Relaxed crystal structures

Zn17Zr18N36 (P3m1), relaxed in r2SCAN:
{"group": "P3m1", "cell": {"a": 9.84, "c": 10.541}, "sites": [["Zr", "3d", 0.2221, 0.7779, 0.0004], ["Zr", "3d", 0.5555, 0.4445, 0], ["Zr", "3d", 0.891, 0.109, 0.0039], ["Zr", "3d", 0.2214, 0.7786, 0.5057], ["Zr", "3d", 0.5552, 0.4448, 0.5001], ["Zr", "3d", 0.8909, 0.1091, 0.4896], ["N", "1a", 0, 0, 0.0858], ["N", "1b", "1/3", "2/3", 0.0938], ["N", "1c", "2/3", "1/3", 0.0922], ["N", "6e", 0.3337, -0.0009, 0.0932], ["N", "1a", 0, 0, 0.5892], ["N", "1b", "1/3", "2/3", 0.5977], ["N", "1c", "2/3", "1/3", 0.5917], ["N", "6e", 0.3345, 0.0031, 0.5932], ["Zn", "1b", "1/3", "2/3", 0.2788], ["Zn", "1c", "2/3", "1/3", 0.2756], ["Zn", "6e", 0.3277, -0.0048, 0.2765], ["Zn", "1a", 0, 0, 0.7734], ["Zn", "1b", "1/3", "2/3", 0.7791], ["Zn", "1c", "2/3", "1/3", 0.7751], ["Zn", "6e", 0.333, 0.0022, 0.776], ["N", "3d", 0.1175, 0.8825, 0.3782], ["N", "3d", 0.4443, 0.5557, 0.372], ["N", "3d", 0.7779, 0.2221, 0.3682], ["N", "3d", 0.1116, 0.8884, 0.8699], ["N", "3d", 0.4447, 0.5553, 0.8713], ["N", "3d", 0.7773, 0.2227, 0.8705]]}

Zn16GaZr18N36 (P3m1), relaxed in r2SCAN:
{"group": "P3m1", "cell": {"a": 9.836, "c": 10.544}, "sites": [["Zr", "3d", 0.2214, 0.7786, 0.0082], ["Zr", "3d", 0.5562, 0.4438, 0.0004], ["Zr", "3d", 0.8913, 0.1087, 0.0062], ["Zr", "3d", 0.2205, 0.7795, 0.5078], ["Zr", "3d", 0.5551, 0.4449, 0.5029], ["Zr", "3d", 0.8911, 0.1089, 0.4914], ["N", "1a", 0, 0, 0.0889], ["N", "1b", "1/3", "2/3", 0.0986], ["N", "1c", "2/3", "1/3", 0.0929], ["N", "6e", 0.3356, 0.0002, 0.0955], ["N", "1a", 0, 0, 0.5917], ["N", "1b", "1/3", "2/3", 0.6071], ["N", "1c", "2/3", "1/3", 0.5937], ["N", "6e", 0.3343, 0.003, 0.5957], ["Zn", "1b", "1/3", "2/3", 0.2833], ["Zn", "1c", "2/3", "1/3", 0.2776], ["Zn", "6e", 0.3288, -0.0043, 0.2792], ["Zn", "1a", 0, 0, 0.7758], ["Ga", "1b", "1/3", "2/3", 0.7841], ["Zn", "1c", "2/3", "1/3", 0.7762], ["Zn", "6e", 0.3304, 0.0015, 0.7782], ["N", "3d", 0.1176, 0.8824, 0.381], ["N", "3d", 0.444, 0.556, 0.3759], ["N", "3d", 0.7779, 0.2221, 0.3703], ["N", "3d", 0.1116, 0.8884, 0.8739], ["N", "3d", 0.4401, 0.5599, 0.8699], ["N", "3d", 0.7772, 0.2228, 0.8727]]}

Zn17Zr17TaN36 (Cm), relaxed in r2SCAN:
{"group": "Cm", "cell": {"a": 17.02, "b": 9.796, "c": 10.543, "beta": 89.98}, "sites": [["Zr", "2a", 0.2221, 0, 0.0004], ["Zr", "4b", 0.8887, 0.3331, 0.001], ["Zr", "2a", 0.5553, 0, 0.001], ["Zr", "4b", 0.7222, 0.1666, 0.0005], ["Zr", "2a", 0.891, 0, 0.0049], ["Zr", "4b", 0.5544, 0.3365, 0.0052], ["Zr", "2a", 0.2218, 0, 0.5068], ["Zr", "4b", 0.8893, 0.3312, 0.5069], ["Zr", "2a", 0.5549, 0, 0.503], ["Zr", "4b", 0.7237, 0.1658, 0.5013], ["Ta", "2a", 0.8951, 0, 0.4886], ["Zr", "4b", 0.5561, 0.3351, 0.4894], ["N", "2a", -0.0003, 0, 0.0875], ["N", "2a", 0.3328, 0, 0.0946], ["N", "2a", 0.6664, 0, 0.0938], ["N", "4b", 0.1672, 0.1662, 0.0942], ["N", "4b", 0.8328, 0.1677, 0.0942], ["N", "4b", -0.001, 0.3338, 0.0949], ["N", "2a", 0.9936, 0, 0.5887], ["N", "2a", 0.3342, 0, 0.5984], ["N", "2a", 0.6669, 0, 0.593], ["N", "4b", 0.1657, 0.1694, 0.5941], ["N", "4b", 0.8358, 0.1554, 0.5916], ["N", "4b", 0.0013, 0.3317, 0.5939], ["Zn", "2a", 0.3332, 0, 0.2795], ["Zn", "2a", 0.6646, 0, 0.2766], ["Zn", "4b", 0.1669, 0.1613, 0.2772], ["Zn", "4b", 0.8342, 0.1669, 0.2769], ["Zn", "4b", 0.9968, 0.3303, 0.2775], ["Zn", "2a", -0.0009, 0, 0.7749], ["Zn", "2a", 0.3334, 0, 0.78], ["Zn", "2a", 0.666, 0, 0.7764], ["Zn", "4b", 0.1649, 0.1682, 0.7771], ["Zn", "4b", 0.8334, 0.163, 0.7757], ["Zn", "4b", 0.0007, 0.3318, 0.7771], ["N", "2a", 0.1174, 0, 0.3807], ["N", "4b", 0.9395, 0.1667, 0.3816], ["N", "2a", 0.4441, 0, 0.3737], ["N", "4b", 0.7784, 0.3325, 0.3743], ["N", "2a", 0.7785, 0, 0.3711], ["N", "4b", 0.61, 0.1681, 0.3701], ["N", "2a", 0.1109, 0, 0.8697], ["N", "4b", 0.9438, 0.1671, 0.8704], ["N", "2a", 0.4445, 0, 0.8723], ["N", "4b", 0.7776, 0.3324, 0.8711], ["N", "2a", 0.7768, 0, 0.871], ["N", "4b", 0.6108, 0.1659, 0.8716]]}

Zn19Zr19NbN40 (Cm), relaxed in r2SCAN:
{"group": "Cm", "cell": {"a": 11.973, "b": 16.332, "c": 11.352, "beta": 118.27}, "sites": [["Zr", "2a", 0.003, 0, 0.838], ["Zr", "4b", -0.0012, 0.2004, 0.8331], ["Zr", "4b", -0.001, 0.4013, 0.8348], ["Zr", "2a", -0.0022, 0, 0.332], ["Zr", "4b", -0.001, 0.2005, 0.3314], ["Zr", "4b", 0.9863, 0.401, 0.3271], ["Zr", "4b", 0.0039, 0.0985, 0.0834], ["Zr", "4b", 0.0042, 0.3018, 0.086], ["Nb", "2a", 0.9885, 0.5, 0.0877], ["Zr", "4b", -0.0016, 0.1, 0.5825], ["Zr", "4b", 0.0007, 0.3006, 0.5846], ["Zr", "2a", 0.0055, 0.5, 0.585], ["N", "2a", 0.0856, 0, 0.0421], ["N", "4b", 0.0939, 0.2001, 0.0446], ["N", "4b", 0.0901, 0.4061, 0.0493], ["N", "2a", 0.0915, 0, 0.5454], ["N", "4b", 0.0913, 0.2001, 0.5452], ["N", "4b", 0.0925, 0.3994, 0.5435], ["N", "4b", 0.0923, 0.1, 0.2973], ["N", "4b", 0.0913, 0.3012, 0.297], ["N", "2a", 0.0865, 0.5, 0.2837], ["N", "4b", 0.0919, 0.1007, 0.7946], ["N", "4b", 0.0927, 0.3011, 0.7966], ["N", "2a", 0.0943, 0.5, 0.8007], ["Zn", "4b", 0.2759, 0.1978, 0.1327], ["Zn", "4b", 0.2741, 0.4007, 0.1357], ["Zn", "2a", 0.2751, 0, 0.6356], ["Zn", "4b", 0.2749, 0.1993, 0.6374], ["Zn", "4b", 0.2755, 0.3999, 0.6364], ["Zn", "4b", 0.275, 0.0966, 0.3881], ["Zn", "4b", 0.2743, 0.2992, 0.3868], ["Zn", "2a", 0.272, 0.5, 0.3845], ["Zn", "4b", 0.2748, 0.0991, 0.8886], ["Zn", "4b", 0.2766, 0.2996, 0.8894], ["Zn", "2a", 0.2776, 0.5, 0.8887], ["N", "2a", 0.3785, 0, 0.3659], ["N", "4b", 0.3683, 0.1983, 0.3491], ["N", "4b", 0.368, 0.3999, 0.35], ["N", "2a", 0.3686, 0, 0.851], ["N", "4b", 0.3709, 0.1997, 0.8519], ["N", "4b", 0.3699, 0.3992, 0.8504], ["N", "4b", 0.371, 0.1001, 0.6037], ["N", "4b", 0.3697, 0.2992, 0.6002], ["N", "2a", 0.3674, 0.5, 0.5977], ["N", "4b", 0.3792, 0.1004, 0.0986], ["N", "4b", 0.3699, 0.2993, 0.1017], ["N", "2a", 0.3699, 0.5, 0.1021]]}

Zn19Hf3Zr16NbN40 (Cm), relaxed in r2SCAN:
{"group": "Cm", "cell": {"a": 11.972, "b": 16.307, "c": 11.333, "beta": 118.22}, "sites": [["Hf", "2a", 0.0014, 0, 0.8382], ["Zr", "4b", -0.0006, 0.1999, 0.8338], ["Zr", "4b", -0.0015, 0.4011, 0.8346], ["Zr", "2a", -0.0015, 0, 0.3319], ["Zr", "4b", -0.0006, 0.2001, 0.3313], ["Zr", "4b", 0.9864, 0.4009, 0.3269], ["Hf", "4b", 0.0023, 0.0979, 0.0822], ["Zr", "4b", 0.0043, 0.3013, 0.086], ["Nb", "2a", 0.9886, 0.5, 0.0876], ["Zr", "4b", -0.0013, 0.0999, 0.5833], ["Zr", "4b", 0.0005, 0.3004, 0.5844], ["Zr", "2a", 0.005, 0.5, 0.5847], ["N", "2a", 0.0841, 0, 0.0415], ["N", "4b", 0.0935, 0.1986, 0.0454], ["N", "4b", 0.0901, 0.4059, 0.0493], ["N", "2a", 0.0917, 0, 0.5452], ["N", "4b", 0.0915, 0.1998, 0.5453], ["N", "4b", 0.0925, 0.3993, 0.5436], ["N", "4b", 0.0919, 0.0998, 0.2948], ["N", "4b", 0.0916, 0.301, 0.297], ["N", "2a", 0.0868, 0.5, 0.2838], ["N", "4b", 0.0915, 0.0994, 0.7957], ["N", "4b", 0.0926, 0.3007, 0.7968], ["N", "2a", 0.0937, 0.5, 0.8005], ["Zn", "4b", 0.2755, 0.1978, 0.1327], ["Zn", "4b", 0.274, 0.4008, 0.1357], ["Zn", "2a", 0.2752, 0, 0.6355], ["Zn", "4b", 0.2751, 0.1996, 0.6375], ["Zn", "4b", 0.2753, 0.3999, 0.6363], ["Zn", "4b", 0.2745, 0.0966, 0.387], ["Zn", "4b", 0.2745, 0.2994, 0.3866], ["Zn", "2a", 0.2723, 0.5, 0.3846], ["Zn", "4b", 0.2743, 0.0989, 0.8891], ["Zn", "4b", 0.2764, 0.2996, 0.8892], ["Zn", "2a", 0.2764, 0.5, 0.8881], ["N", "2a", 0.3785, 0, 0.3655], ["N", "4b", 0.3684, 0.1986, 0.349], ["N", "4b", 0.3683, 0.4001, 0.3501], ["N", "2a", 0.3686, 0, 0.8512], ["N", "4b", 0.371, 0.2, 0.8521], ["N", "4b", 0.37, 0.3998, 0.851], ["N", "4b", 0.3708, 0.1003, 0.6034], ["N", "4b", 0.37, 0.2995, 0.6005], ["N", "2a", 0.3676, 0.5, 0.599], ["N", "4b", 0.3794, 0.1006, 0.0988], ["N", "4b", 0.3699, 0.3001, 0.1012], ["N", "2a", 0.37, 0.5, 0.1012]]}

Zr2SiN4 (Fd-3m), relaxed in r2SCAN:
{"group": "Fd-3m", "origin": 2, "cell": {"a": 8.712}, "sites": [["Si", "8a", 0.125, 0.125, 0.125], ["Zr", "16d", 0.5, 0.5, 0.5], ["N", "32e", 0.246, 0.246, 0.246]]}

Zn19Hf11Zr8TaN40 (Cm), relaxed in r2SCAN:
{"group": "Cm", "cell": {"a": 11.962, "b": 16.243, "c": 11.281, "beta": 118.11}, "sites": [["Hf", "2a", 0.0014, 0, 0.8382], ["Hf", "4b", -0.0043, 0.1997, 0.8322], ["Zr", "4b", -0.0018, 0.4002, 0.8346], ["Zr", "2a", -0.0013, 0, 0.3335], ["Hf", "4b", -0.0045, 0.2, 0.3312], ["Zr", "4b", 0.9865, 0.4011, 0.3277], ["Hf", "4b", 0.0014, 0.0981, 0.0827], ["Zr", "4b", 0.0033, 0.3006, 0.0867], ["Ta", "2a", 0.9844, 0.5, 0.0835], ["Hf", "4b", -0.0041, 0.0999, 0.5826], ["Hf", "4b", -0.0029, 0.2998, 0.5834], ["Zr", "2a", 0.0035, 0.5, 0.5851], ["N", "2a", 0.0837, 0, 0.042], ["N", "4b", 0.0919, 0.1986, 0.0432], ["N", "4b", 0.0886, 0.4061, 0.0498], ["N", "2a", 0.0901, 0, 0.5476], ["N", "4b", 0.0882, 0.1996, 0.5447], ["N", "4b", 0.0906, 0.3982, 0.545], ["N", "4b", 0.0903, 0.1009, 0.2961], ["N", "4b", 0.0895, 0.2995, 0.2978], ["N", "2a", 0.0847, 0.5, 0.2839], ["N", "4b", 0.0892, 0.1004, 0.7942], ["N", "4b", 0.0903, 0.2994, 0.7954], ["N", "2a", 0.0929, 0.5, 0.8011], ["Zn", "4b", 0.2737, 0.1967, 0.1324], ["Zn", "4b", 0.2723, 0.4011, 0.1358], ["Zn", "2a", 0.2735, 0, 0.6364], ["Zn", "4b", 0.2715, 0.1996, 0.6367], ["Zn", "4b", 0.2731, 0.4002, 0.6363], ["Zn", "4b", 0.2728, 0.0968, 0.3867], ["Zn", "4b", 0.2719, 0.2993, 0.3867], ["Zn", "2a", 0.2696, 0.5, 0.3835], ["Zn", "4b", 0.2716, 0.1005, 0.8884], ["Zn", "4b", 0.2739, 0.2997, 0.8892], ["Zn", "2a", 0.2757, 0.5, 0.8881], ["N", "2a", 0.3772, 0, 0.3655], ["N", "4b", 0.3673, 0.1995, 0.3503], ["N", "4b", 0.3675, 0.3997, 0.3514], ["N", "2a", 0.3684, 0, 0.8547], ["N", "4b", 0.3697, 0.2009, 0.8516], ["N", "4b", 0.3691, 0.3994, 0.8508], ["N", "4b", 0.3695, 0.1009, 0.6037], ["N", "4b", 0.3689, 0.2998, 0.6009], ["N", "2a", 0.3668, 0.5, 0.5984], ["N", "4b", 0.3778, 0.1006, 0.0986], ["N", "4b", 0.3687, 0.3001, 0.1027], ["N", "2a", 0.3693, 0.5, 0.1019]]}

Zn18InZr20N40 (P1), relaxed in r2SCAN:
{"group": "P1", "cell": {"a": 10.18, "b": 10.166, "c": 11.375, "alpha": 106.23, "beta": 106.27, "gamma": 107.52}, "sites": [["Zr", "1a", 0, 0, 0.8333], ["Zr", "1a", 0.7875, 0.1869, 0.8211], ["Zr", "1a", 0.5978, 0.3962, 0.8297], ["Zr", "1a", 0.3971, 0.5953, 0.8283], ["Zr", "1a", 0.1947, 0.7941, 0.8275], ["Zr", "1a", -0.0045, -0.0042, 0.3287], ["Zr", "1a", 0.7964, 0.1965, 0.3269], ["Zr", "1a", 0.5835, 0.386, 0.3213], ["Zr", "1a", 0.3986, 0.5907, 0.3283], ["Zr", "1a", 0.2007, 0.8025, 0.3308], ["Zr", "1a", 0.8945, 0.0875, 0.0753], ["Zr", "1a", 0.693, 0.2957, 0.0792], ["Zr", "1a", 0.4863, 0.4841, 0.0755], ["Zr", "1a", 0.3096, 0.7059, 0.0828], ["Zr", "1a", 0.0983, 0.9012, 0.0779], ["Zr", "1a", 0.8967, 0.0958, 0.5782], ["Zr", "1a", 0.6972, 0.2977, 0.578], ["Zr", "1a", 0.5019, 0.4996, 0.5798], ["Zr", "1a", 0.2961, 0.6945, 0.5782], ["Zr", "1a", 0.0949, 0.8953, 0.5786], ["N", "1a", 0.0781, 0.0797, 0.0368], ["N", "1a", 0.8794, 0.2757, 0.0332], ["N", "1a", 0.6885, 0.4874, 0.0413], ["N", "1a", 0.4917, 0.6875, 0.041], ["N", "1a", 0.2886, 0.8918, 0.0389], ["N", "1a", 0.0891, 0.0887, 0.5416], ["N", "1a", 0.8887, 0.2879, 0.5405], ["N", "1a", 0.6905, 0.4882, 0.5405], ["N", "1a", 0.4888, 0.6899, 0.5415], ["N", "1a", 0.2881, 0.8879, 0.5414], ["N", "1a", 0.9887, 0.188, 0.2908], ["N", "1a", 0.7882, 0.3876, 0.291], ["N", "1a", 0.5869, 0.585, 0.2896], ["N", "1a", 0.3904, 0.79, 0.2936], ["N", "1a", 0.1895, 0.9906, 0.2929], ["N", "1a", 0.9869, 0.1892, 0.7908], ["N", "1a", 0.7893, 0.387, 0.7914], ["N", "1a", 0.5904, 0.5887, 0.795], ["N", "1a", 0.3879, 0.7871, 0.7902], ["N", "1a", 0.1884, 0.9875, 0.7901], ["In", "1a", 0.072, 0.4646, 0.1279], ["Zn", "1a", 0.869, 0.673, 0.1325], ["Zn", "1a", 0.672, 0.8712, 0.1336], ["Zn", "1a", 0.4699, 0.0742, 0.13], ["Zn", "1a", 0.2734, 0.2718, 0.633], ["Zn", "1a", 0.0724, 0.4707, 0.6323], ["Zn", "1a", 0.8718, 0.6719, 0.6317], ["Zn", "1a", 0.6737, 0.8692, 0.6313], ["Zn", "1a", 0.4693, 0.0724, 0.6317], ["Zn", "1a", 0.1772, 0.3661, 0.3838], ["Zn", "1a", 0.9693, 0.5719, 0.3842], ["Zn", "1a", 0.77, 0.7687, 0.3808], ["Zn", "1a", 0.5728, 0.9733, 0.3837], ["Zn", "1a", 0.3698, 0.1759, 0.3822], ["Zn", "1a", 0.1715, 0.3718, 0.8814], ["Zn", "1a", 0.9729, 0.572, 0.8813], ["Zn", "1a", 0.7736, 0.7702, 0.8814], ["Zn", "1a", 0.5703, 0.9705, 0.8834], ["Zn", "1a", 0.3711, 0.1697, 0.8851], ["N", "1a", 0.3764, 0.3764, 0.3613], ["N", "1a", 0.1669, 0.5652, 0.3487], ["N", "1a", 0.9673, 0.7664, 0.3466], ["N", "1a", 0.7673, 0.9659, 0.3472], ["N", "1a", 0.5658, 0.1662, 0.3467], ["N", "1a", 0.3658, 0.3648, 0.846], ["N", "1a", 0.1678, 0.568, 0.8466], ["N", "1a", 0.9671, 0.7649, 0.8457], ["N", "1a", 0.7633, 0.9622, 0.8434], ["N", "1a", 0.5644, 0.1637, 0.8438], ["N", "1a", 0.2674, 0.4672, 0.5984], ["N", "1a", 0.0667, 0.6661, 0.5958], ["N", "1a", 0.8663, 0.8653, 0.5946], ["N", "1a", 0.6663, 0.0654, 0.5953], ["N", "1a", 0.4684, 0.267, 0.5978], ["N", "1a", 0.273, 0.4819, 0.094], ["N", "1a", 0.0662, 0.6691, 0.0971], ["N", "1a", 0.8658, 0.8649, 0.0977], ["N", "1a", 0.6649, 0.0636, 0.0972], ["N", "1a", 0.4786, 0.2681, 0.0956]]}

Zn18GaZr20N40 (P1), relaxed in r2SCAN:
{"group": "P1", "cell": {"a": 10.151, "b": 10.151, "c": 11.358, "alpha": 106.23, "beta": 106.24, "gamma": 107.73}, "sites": [["Zr", "1a", 0, 0, 0.8333], ["Zr", "1a", 0.7939, 0.194, 0.8265], ["Zr", "1a", 0.5965, 0.3963, 0.8293], ["Zr", "1a", 0.3959, 0.5948, 0.8297], ["Zr", "1a", 0.1943, 0.794, 0.8288], ["Zr", "1a", -0.0059, -0.006, 0.3283], ["Zr", "1a", 0.7952, 0.1957, 0.3272], ["Zr", "1a", 0.5821, 0.3856, 0.3217], ["Zr", "1a", 0.3922, 0.5866, 0.3253], ["Zr", "1a", 0.1996, 0.8, 0.3305], ["Zr", "1a", 0.9017, 0.0973, 0.0793], ["Zr", "1a", 0.6981, 0.3003, 0.0818], ["Zr", "1a", 0.4847, 0.4819, 0.0752], ["Zr", "1a", 0.307, 0.7047, 0.0839], ["Zr", "1a", 0.0961, 0.9012, 0.0777], ["Zr", "1a", 0.8955, 0.0949, 0.5783], ["Zr", "1a", 0.696, 0.297, 0.5782], ["Zr", "1a", 0.501, 0.5005, 0.5801], ["Zr", "1a", 0.2958, 0.6946, 0.5805], ["Zr", "1a", 0.0941, 0.8942, 0.5783], ["N", "1a", 0.0818, 0.0806, 0.0382], ["N", "1a", 0.898, 0.2952, 0.0429], ["N", "1a", 0.6859, 0.489, 0.0422], ["N", "1a", 0.4899, 0.6864, 0.0422], ["N", "1a", 0.288, 0.891, 0.0399], ["N", "1a", 0.0883, 0.0876, 0.5415], ["N", "1a", 0.8878, 0.2872, 0.541], ["N", "1a", 0.6894, 0.4877, 0.5406], ["N", "1a", 0.4869, 0.6895, 0.5409], ["N", "1a", 0.2878, 0.8868, 0.5416], ["N", "1a", 0.9889, 0.1879, 0.2927], ["N", "1a", 0.7876, 0.3878, 0.2926], ["N", "1a", 0.5833, 0.5833, 0.2884], ["N", "1a", 0.3905, 0.7899, 0.2948], ["N", "1a", 0.1882, 0.9883, 0.2924], ["N", "1a", 0.9878, 0.1889, 0.7906], ["N", "1a", 0.7887, 0.3886, 0.7918], ["N", "1a", 0.5898, 0.5897, 0.7958], ["N", "1a", 0.3886, 0.7878, 0.7906], ["N", "1a", 0.1886, 0.9871, 0.7904], ["Ga", "1a", 0.0765, 0.4738, 0.1314], ["Zn", "1a", 0.8704, 0.6713, 0.1335], ["Zn", "1a", 0.6723, 0.8709, 0.1322], ["Zn", "1a", 0.47, 0.0744, 0.1297], ["Zn", "1a", 0.2719, 0.2718, 0.6335], ["Zn", "1a", 0.0713, 0.4704, 0.6326], ["Zn", "1a", 0.8713, 0.6715, 0.6325], ["Zn", "1a", 0.6719, 0.8712, 0.6329], ["Zn", "1a", 0.4711, 0.0714, 0.6335], ["Zn", "1a", 0.1757, 0.3671, 0.3818], ["Zn", "1a", 0.9701, 0.5708, 0.382], ["Zn", "1a", 0.7672, 0.7675, 0.381], ["Zn", "1a", 0.5724, 0.9731, 0.3842], ["Zn", "1a", 0.3685, 0.1747, 0.3832], ["Zn", "1a", 0.1692, 0.3737, 0.8864], ["Zn", "1a", 0.9738, 0.5717, 0.8846], ["Zn", "1a", 0.7729, 0.773, 0.8841], ["Zn", "1a", 0.5727, 0.9723, 0.8851], ["Zn", "1a", 0.3724, 0.1691, 0.886], ["N", "1a", 0.3748, 0.3746, 0.3617], ["N", "1a", 0.1597, 0.559, 0.3363], ["N", "1a", 0.9652, 0.7655, 0.347], ["N", "1a", 0.7658, 0.9649, 0.3469], ["N", "1a", 0.5647, 0.1653, 0.3468], ["N", "1a", 0.364, 0.3646, 0.8471], ["N", "1a", 0.1667, 0.5677, 0.8466], ["N", "1a", 0.9667, 0.7647, 0.8471], ["N", "1a", 0.7661, 0.9674, 0.8472], ["N", "1a", 0.5684, 0.1661, 0.847], ["N", "1a", 0.2658, 0.4672, 0.5979], ["N", "1a", 0.066, 0.6648, 0.5952], ["N", "1a", 0.865, 0.8646, 0.5957], ["N", "1a", 0.6667, 0.0664, 0.5975], ["N", "1a", 0.4672, 0.2663, 0.5992], ["N", "1a", 0.2595, 0.4799, 0.0962], ["N", "1a", 0.0645, 0.6577, 0.099], ["N", "1a", 0.8666, 0.8655, 0.098], ["N", "1a", 0.6683, 0.0664, 0.0975], ["N", "1a", 0.4794, 0.2678, 0.0955]]}

Zn18GaHf5Zr15N40 (P1), relaxed in r2SCAN:
{"group": "P1", "cell": {"a": 10.135, "b": 10.133, "c": 11.329, "alpha": 106.23, "beta": 106.22, "gamma": 107.61}, "sites": [["Zr", "1a", 0, 0, 0.8333], ["Hf", "1a", 0.7919, 0.1911, 0.8253], ["Zr", "1a", 0.5967, 0.3949, 0.8287], ["Zr", "1a", 0.3955, 0.5938, 0.8293], ["Zr", "1a", 0.1935, 0.7926, 0.8282], ["Zr", "1a", -0.0058, -0.0067, 0.3271], ["Zr", "1a", 0.7953, 0.1951, 0.3261], ["Zr", "1a", 0.5816, 0.384, 0.3203], ["Zr", "1a", 0.3917, 0.586, 0.324], ["Hf", "1a", 0.1964, 0.7959, 0.3275], ["Hf", "1a", 0.8978, 0.0939, 0.0769], ["Hf", "1a", 0.696, 0.2965, 0.0794], ["Zr", "1a", 0.4847, 0.4809, 0.0741], ["Hf", "1a", 0.3027, 0.7003, 0.0816], ["Zr", "1a", 0.0965, 0.9015, 0.0774], ["Zr", "1a", 0.8947, 0.0935, 0.5775], ["Zr", "1a", 0.6955, 0.2955, 0.5775], ["Zr", "1a", 0.5001, 0.4989, 0.5789], ["Zr", "1a", 0.2945, 0.6929, 0.5787], ["Zr", "1a", 0.0941, 0.8931, 0.5771], ["N", "1a", 0.0802, 0.0804, 0.0381], ["N", "1a", 0.8951, 0.2914, 0.0412], ["N", "1a", 0.6862, 0.4862, 0.0418], ["N", "1a", 0.4874, 0.6855, 0.0421], ["N", "1a", 0.2879, 0.8881, 0.0398], ["N", "1a", 0.0877, 0.0867, 0.5405], ["N", "1a", 0.8874, 0.2861, 0.5398], ["N", "1a", 0.6891, 0.4864, 0.5396], ["N", "1a", 0.4862, 0.6883, 0.5396], ["N", "1a", 0.2864, 0.8846, 0.538], ["N", "1a", 0.9879, 0.1862, 0.2892], ["N", "1a", 0.7867, 0.3859, 0.2893], ["N", "1a", 0.5829, 0.5823, 0.2874], ["N", "1a", 0.3874, 0.7887, 0.2918], ["N", "1a", 0.1882, 0.9856, 0.292], ["N", "1a", 0.9855, 0.1882, 0.7904], ["N", "1a", 0.7889, 0.3857, 0.7917], ["N", "1a", 0.5894, 0.5884, 0.7952], ["N", "1a", 0.3874, 0.7862, 0.7892], ["N", "1a", 0.1882, 0.986, 0.7895], ["Ga", "1a", 0.074, 0.4696, 0.1296], ["Zn", "1a", 0.8689, 0.6698, 0.1317], ["Zn", "1a", 0.6705, 0.8689, 0.1316], ["Zn", "1a", 0.4689, 0.0721, 0.1288], ["Zn", "1a", 0.2716, 0.2706, 0.6324], ["Zn", "1a", 0.0708, 0.4691, 0.6318], ["Zn", "1a", 0.8706, 0.6705, 0.6313], ["Zn", "1a", 0.6713, 0.8695, 0.6317], ["Zn", "1a", 0.4696, 0.0691, 0.6315], ["Zn", "1a", 0.1748, 0.3651, 0.3798], ["Zn", "1a", 0.9686, 0.5689, 0.3805], ["Zn", "1a", 0.7669, 0.7663, 0.3797], ["Zn", "1a", 0.5705, 0.9706, 0.3824], ["Zn", "1a", 0.3678, 0.1727, 0.3818], ["Zn", "1a", 0.1682, 0.3714, 0.8851], ["Zn", "1a", 0.9722, 0.5701, 0.8835], ["Zn", "1a", 0.7726, 0.7714, 0.8829], ["Zn", "1a", 0.5709, 0.97, 0.8832], ["Zn", "1a", 0.3717, 0.1678, 0.8851], ["N", "1a", 0.3742, 0.3731, 0.3601], ["N", "1a", 0.1584, 0.5581, 0.3347], ["N", "1a", 0.9653, 0.7639, 0.3451], ["N", "1a", 0.7651, 0.9637, 0.3458], ["N", "1a", 0.5646, 0.1638, 0.3457], ["N", "1a", 0.3636, 0.3633, 0.8462], ["N", "1a", 0.166, 0.5665, 0.8467], ["N", "1a", 0.9663, 0.7638, 0.8465], ["N", "1a", 0.7653, 0.9671, 0.8468], ["N", "1a", 0.5689, 0.1645, 0.8466], ["N", "1a", 0.265, 0.4657, 0.5967], ["N", "1a", 0.0652, 0.6635, 0.5942], ["N", "1a", 0.8646, 0.8635, 0.5946], ["N", "1a", 0.6662, 0.0651, 0.5978], ["N", "1a", 0.467, 0.2649, 0.5983], ["N", "1a", 0.258, 0.4784, 0.0947], ["N", "1a", 0.0642, 0.6557, 0.0985], ["N", "1a", 0.8653, 0.865, 0.0965], ["N", "1a", 0.6683, 0.0655, 0.0954], ["N", "1a", 0.4795, 0.2655, 0.0938]]}
